Relaxed structures: Fm-3m VN(100) on R-3m RbHoS2(0001)

10 cells of VN(100) on 6 of RbHoS2(0001), with [001] along [1-210]; the film is strained by +2.0% and −1.9% in the plane and +0.2% along its normal. The learned potential PET-MAD placed the film on the substrate, for up to three pairs of terminations. DFT then relaxed up to 6 Å on each side of the interface, with the rest of the substrate held and the rest of the film rigid, and the same atoms of each slab alone.

The interface (18 Ho, 60 N, 18 Rb, 36 S and 60 V atoms), relaxed in r2SCAN+rVV10:
192
Lattice="-8.0449 0 0 -2.0112 -10.4507 0 0 0 50.4" pbc="T T F"
Rb -8.069 -6.981 7.3
Rb -2.035 -3.498 7.3
Rb -4.047 -0.014 7.3
S -6.043 -8.131 9.356
S -2.011 -8.125 9.379
S -8.054 -4.648 9.356
S -4.022 -4.642 9.379
S -6.033 -1.158 9.379
S -2.02 -1.164 9.356
Ho -4.012 -9.284 10.825
Ho -6.024 -5.801 10.825
Ho -8.035 -2.317 10.825
Ho -8.067 -9.3 10.863
Ho -2.034 -5.817 10.863
Ho -4.045 -2.333 10.863
S -6.023 -10.442 12.339
S -8.034 -6.958 12.339
S -4.039 -6.974 12.338
S -6.05 -3.49 12.338
S -2.001 -3.474 12.339
S -0.016 -0.006 12.338
Rb -6.034 -8.128 14.652
Rb -2.011 -8.128 14.652
Rb -8.045 -4.645 14.652
Rb -4.022 -4.645 14.652
Rb -6.034 -1.161 14.652
Rb -2.011 -1.161 14.652
S -8.045 -9.29 16.99
S -4.022 -9.29 16.99
S -6.034 -5.806 16.99
S -2.011 -5.806 16.99
S -8.045 -2.322 16.99
S -4.022 -2.322 16.99
Ho -8.045 -6.967 18.454
Ho -4.022 -6.967 18.454
Ho -6.034 -3.484 18.454
Ho -2.011 -3.484 18.454
Ho -4.022 0 18.454
Ho 0 0 18.454
S -6.034 -8.128 19.919
S -2.011 -8.128 19.919
S -8.045 -4.645 19.919
S -4.022 -4.645 19.919
S -6.034 -1.161 19.919
S -2.011 -1.161 19.919
Rb -8.045 -9.29 22.257
Rb -4.022 -9.29 22.257
Rb -6.034 -5.806 22.257
Rb -2.011 -5.806 22.257
Rb -8.045 -2.322 22.257
Rb -4.022 -2.322 22.257
S -10.047 -10.449 24.592
S -8.055 -6.975 24.586
S -4.013 -6.965 24.585
S -6.026 -3.476 24.587
S -2.02 -3.488 24.584
S -4.035 -0.009 24.59
Ho -6.018 -8.121 26.053
Ho -2.029 -8.141 26.085
Ho -4.04 -4.656 26.078
Ho -8.03 -4.636 26.052
Ho -6.054 -1.174 26.091
Ho -1.997 -1.154 26.058
S -8.04 -9.285 27.518
S -4.027 -9.291 27.509
S -6.034 -5.806 27.5
S -2.007 -5.804 27.508
S -8.054 -2.33 27.517
S -4.019 -2.325 27.513
Rb -8.033 -6.952 29.603
Rb -2.029 -3.505 29.613
Rb -4.016 -0.006 29.611
N -8.133 -7.726 32.637
N -4.113 -7.736 32.583
N -2.094 -5.669 32.637
N -4.114 -3.662 32.609
N -8.143 -3.616 32.609
N -6.123 -9.86 32.671
N -2.109 -9.863 32.714
N -6.137 -5.681 32.698
N -6.119 -1.478 32.676
N -2.114 -1.49 32.68
V -8.151 -9.76 32.933
V -4.107 -9.678 32.921
V -6.128 -7.784 32.946
V -2.095 -7.767 32.935
V -4.103 -5.784 32.893
V -8.146 -5.553 32.936
V -6.1 -3.534 32.928
V -8.132 -1.662 32.913
V -4.124 -1.667 32.946
V -2.135 -3.55 32.962
V -6.15 -9.74 34.733
V -4.143 -7.751 34.742
V -2.118 -5.833 34.731
V -4.119 -3.459 34.729
N -8.134 -9.962 34.832
N -4.116 -9.897 34.807
V -2.063 -9.738 34.772
V -8.16 -7.896 34.752
V -6.108 -5.837 34.765
N -8.141 -5.676 34.828
N -4.113 -5.668 34.813
N -6.123 -3.712 34.825
N -2.111 -3.704 34.841
V -8.14 -3.518 34.755
V -6.131 -1.67 34.757
V -2.108 -1.647 34.767
N -8.142 -1.455 34.837
N -6.152 -7.791 34.897
N -2.125 -7.786 34.889
N -4.118 -1.418 34.861
N -6.133 -9.785 36.841
N -2.113 -9.787 36.847
N -4.115 -7.763 36.843
N -6.12 -5.643 36.837
N -2.105 -5.646 36.824
N -8.142 -3.53 36.828
N -4.121 -3.532 36.823
N -6.129 -1.514 36.845
N -2.103 -1.512 36.849
V -8.147 -9.862 36.927
V -4.128 -9.849 36.931
N -8.143 -7.767 36.853
V -6.134 -3.574 36.925
V -2.113 -3.592 36.92
V -6.129 -7.616 37.001
V -2.108 -7.604 37.008
V -8.13 -5.545 36.965
V -4.114 -5.538 36.981
V -8.141 -1.343 36.979
V -4.115 -1.335 36.979
N -8.136 -10.076 38.893
V -6.125 -10.076 38.893
N -4.114 -10.076 38.893
V -2.103 -10.076 38.893
V -8.136 -7.985 38.893
N -6.125 -7.985 38.893
V -4.114 -7.985 38.893
N -2.103 -7.985 38.893
N -8.136 -5.895 38.893
V -6.125 -5.895 38.893
N -4.114 -5.895 38.893
V -2.103 -5.895 38.893
V -8.137 -3.805 38.893
N -6.125 -3.805 38.893
V -4.114 -3.805 38.893
N -2.103 -3.805 38.893
N -8.137 -1.715 38.893
V -6.125 -1.715 38.893
N -4.114 -1.715 38.893
V -2.103 -1.715 38.893
N -6.123 -10.075 40.927
N -2.1 -10.075 40.927
N -8.134 -7.985 40.927
N -4.112 -7.985 40.927
N -6.123 -5.895 40.927
N -2.1 -5.895 40.927
N -8.134 -3.805 40.927
N -4.112 -3.805 40.927
N -6.123 -1.714 40.927
N -2.1 -1.714 40.927
V -8.136 -10.075 41.038
V -4.113 -10.075 41.038
V -6.124 -7.985 41.038
V -2.102 -7.985 41.038
V -8.136 -5.895 41.038
V -4.113 -5.895 41.038
V -6.124 -3.805 41.038
V -2.102 -3.805 41.038
V -8.136 -1.715 41.038
V -4.113 -1.715 41.038
V -6.126 -10.079 42.84
V -2.104 -10.079 42.84
V -8.137 -7.989 42.84
V -4.115 -7.989 42.84
V -6.126 -5.898 42.84
V -2.104 -5.898 42.84
V -8.137 -3.808 42.84
V -4.115 -3.808 42.84
V -6.126 -1.718 42.84
V -2.104 -1.718 42.84
N -8.134 -10.075 43.088
N -4.111 -10.075 43.088
N -6.123 -7.985 43.088
N -2.1 -7.985 43.088
N -8.134 -5.895 43.088
N -4.111 -5.895 43.088
N -6.123 -3.805 43.088
N -2.1 -3.805 43.088
N -8.134 -1.715 43.088
N -4.111 -1.715 43.088

The strained slab of Fm-3m VN(100) alone (60 N and 60 V atoms), relaxed in r2SCAN+rVV10:
120
Lattice="-8.0449 0 0 -2.0112 -10.4507 0 0 0 24" pbc="T T F"
N -8.192 -7.745 6.715
N -4.169 -7.742 6.714
N -6.184 -5.667 6.807
N -2.161 -5.663 6.794
N -8.197 -3.67 6.773
N -4.176 -3.67 6.773
N -6.185 -1.467 6.831
N -2.162 -1.47 6.833
N -6.184 -9.856 6.858
N -2.163 -9.854 6.868
V -8.201 -5.769 7.032
V -4.171 -5.765 7.032
V -8.193 -9.7 7.062
V -4.177 -9.699 7.062
V -6.18 -7.712 7.09
V -2.158 -7.704 7.089
V -6.186 -3.506 7.063
V -2.162 -3.51 7.062
V -8.197 -1.662 7.076
V -4.175 -1.663 7.075
V -6.182 -9.751 8.894
V -2.161 -9.756 8.898
V -8.199 -7.856 8.873
V -4.176 -7.861 8.871
V -6.184 -5.861 8.862
V -2.159 -5.862 8.854
N -8.196 -5.7 8.945
N -4.173 -5.701 8.945
V -8.197 -3.5 8.868
V -4.174 -3.502 8.869
V -6.18 -1.673 8.903
V -2.159 -1.676 8.906
N -8.195 -9.948 8.965
N -4.173 -9.95 8.966
N -2.165 -7.81 9.049
N -6.184 -3.732 8.956
N -2.162 -3.733 8.954
N -8.193 -1.451 9.001
N -4.171 -1.45 8.999
N -6.187 -7.808 9.05
N -6.188 -9.803 10.99
N -2.165 -9.802 10.992
N -8.191 -7.794 10.988
N -4.168 -7.794 10.987
N -6.183 -5.66 10.962
N -2.16 -5.661 10.959
N -8.197 -3.555 10.965
N -4.175 -3.556 10.966
N -6.181 -1.538 10.992
N -2.159 -1.539 10.992
V -8.206 -9.885 11.084
V -4.182 -9.885 11.084
V -8.19 -5.563 11.119
V -4.168 -5.565 11.118
V -6.192 -3.611 11.064
V -2.168 -3.615 11.062
V -8.196 -1.354 11.115
V -4.174 -1.353 11.116
V -6.183 -7.612 11.153
V -2.162 -7.611 11.153
N -8.193 -10.085 13.039
V -6.182 -10.085 13.039
N -4.171 -10.085 13.039
V -2.159 -10.085 13.039
V -8.193 -7.995 13.039
N -6.182 -7.995 13.039
V -4.171 -7.995 13.039
N -2.159 -7.995 13.039
N -8.193 -5.905 13.039
V -6.182 -5.905 13.039
N -4.171 -5.905 13.039
V -2.159 -5.905 13.039
V -8.193 -3.815 13.039
N -6.182 -3.815 13.039
V -4.171 -3.815 13.039
N -2.159 -3.815 13.039
N -8.193 -1.725 13.039
V -6.182 -1.725 13.039
N -4.171 -1.725 13.039
V -2.159 -1.725 13.039
N -6.179 -10.085 15.073
N -2.157 -10.085 15.073
N -8.191 -7.995 15.073
N -4.168 -7.995 15.073
N -6.179 -5.904 15.073
N -2.157 -5.904 15.073
N -8.191 -3.814 15.073
N -4.168 -3.814 15.073
N -6.179 -1.724 15.073
N -2.157 -1.724 15.073
V -8.192 -10.085 15.184
V -4.17 -10.085 15.184
V -6.181 -7.995 15.184
V -2.158 -7.995 15.184
V -8.192 -5.905 15.184
V -4.17 -5.905 15.184
V -6.181 -3.815 15.184
V -2.158 -3.815 15.184
V -8.192 -1.724 15.184
V -4.17 -1.724 15.184
V -6.183 -10.088 16.986
V -2.16 -10.088 16.986
V -8.194 -7.998 16.986
V -4.171 -7.998 16.986
V -6.183 -5.908 16.986
V -2.16 -5.908 16.986
V -8.194 -3.818 16.986
V -4.171 -3.818 16.986
V -6.183 -1.728 16.986
V -2.16 -1.728 16.986
N -8.19 -10.085 17.234
N -4.168 -10.085 17.234
N -6.179 -7.995 17.234
N -2.157 -7.995 17.234
N -8.19 -5.904 17.234
N -4.168 -5.904 17.234
N -6.179 -3.814 17.234
N -2.157 -3.814 17.234
N -8.19 -1.724 17.234
N -4.168 -1.724 17.234
